Relaxed crystal structures

MgIn2Se4 (C2/m), relaxed in r2SCAN:
{"group": "C2/m", "cell": {"a": 7.1, "b": 12.301, "c": 13.74, "beta": 100.05}, "sites": [["Mg", "2a", 0, 0, 0], ["In", "4g", 0, 0.3399, 0], ["Mg", "4i", 0.7632, 0, 0.2948], ["In", "8j", 0.7657, 0.3325, 0.296], ["Se", "4i", 0.7076, 0, 0.1059], ["Se", "8j", 0.6977, 0.3329, 0.104], ["Se", "4i", 0.1223, 0, 0.3726], ["Se", "8j", 0.1258, 0.3345, 0.3743]]}

MgIn2Se4 (C2/m), relaxed in r2SCAN+rVV10:
{"group": "C2/m", "cell": {"a": 7.063, "b": 12.242, "c": 13.49, "beta": 100.18}, "sites": [["Mg", "2a", 0, 0, 0], ["In", "4g", 0, 0.3399, 0], ["Mg", "4i", 0.765, 0, 0.2997], ["In", "8j", 0.7675, 0.3325, 0.3008], ["Se", "4i", 0.7086, 0, 0.1079], ["Se", "8j", 0.6981, 0.3331, 0.1058], ["Se", "4i", 0.1245, 0, 0.3794], ["Se", "8j", 0.1285, 0.3347, 0.381]]}

MgIn2Se4 (C2/m), relaxed in r2SCAN+rVV10:
{"group": "C2/m", "cell": {"a": 14.108, "b": 8.152, "c": 13.48, "beta": 100.06}, "sites": [["Mg", "2a", 0, 0, 0], ["Mg", "2b", 0, 0.5, 0], ["In", "4e", 0.25, 0.25, 0], ["Mg", "4i", 0.8823, 0, 0.2956], ["In", "4i", 0.3815, 0, 0.3015], ["In", "8j", 0.1349, 0.2463, 0.2969], ["Se", "4i", 0.8514, 0, 0.1048], ["Se", "4i", 0.3545, 0, 0.1078], ["Se", "8j", 0.0987, 0.251, 0.1046], ["Se", "4i", 0.0614, 0, 0.3791], ["Se", "4i", 0.565, 0, 0.3821], ["Se", "8j", 0.3148, 0.2541, 0.3813]]}
